Relaxed structures: La3GaO

In La3GaO, one O atom in 8 was replaced by B or Cl. All runs used one cell of 40 atoms, in which the atoms and the lattice relaxed.

B substituting for O in La3GaO (Pm-3m), 1 in 8, relaxed in r2SCAN:
{"group": "Pm-3m", "cell": {"a": 10.101}, "sites": [["B", "1a", 0, 0, 0], ["Ga", "8g", 0.2532, 0.2532, 0.2532], ["La", "6e", 0, 0, 0.253], ["La", "6f", 0.2496, 0.5, 0.5], ["La", "12h", 0, 0.2505, 0.5], ["O", "1b", 0.5, 0.5, 0.5], ["O", "3c", 0, 0.5, 0.5], ["O", "3d", 0, 0, 0.5]]}

B substituting for O in La3GaO (Pm-3m), 1 in 8, relaxed in PBEsol:
{"group": "Pm-3m", "cell": {"a": 9.957}, "sites": [["B", "1a", 0, 0, 0], ["Ga", "8g", 0.2529, 0.2529, 0.2529], ["La", "6e", 0, 0, 0.2539], ["La", "6f", 0.2497, 0.5, 0.5], ["La", "12h", 0, 0.2505, 0.5], ["O", "1b", 0.5, 0.5, 0.5], ["O", "3c", 0, 0.5, 0.5], ["O", "3d", 0, 0, 0.5]]}

Cl substituting for O in La3GaO (Pm-3m), 1 in 8, relaxed in r2SCAN:
{"group": "Pm-3m", "cell": {"a": 10.12}, "sites": [["Cl", "1a", 0, 0, 0], ["Ga", "8g", 0.2519, 0.2519, 0.2519], ["La", "6e", 0, 0, 0.2647], ["La", "6f", 0.2508, 0.5, 0.5], ["La", "12h", 0, 0.2527, 0.5], ["O", "1b", 0.5, 0.5, 0.5], ["O", "3c", 0, 0.5, 0.5], ["O", "3d", 0, 0, 0.5]]}

Cl substituting for O in La3GaO (Pm-3m), 1 in 8, relaxed in PBEsol:
{"group": "Pm-3m", "cell": {"a": 9.978}, "sites": [["Cl", "1a", 0, 0, 0], ["Ga", "8g", 0.2518, 0.2518, 0.2518], ["La", "6e", 0, 0, 0.2644], ["La", "6f", 0.2507, 0.5, 0.5], ["La", "12h", 0, 0.2525, 0.5], ["O", "1b", 0.5, 0.5, 0.5], ["O", "3c", 0, 0.5, 0.5], ["O", "3d", 0, 0, 0.5]]}
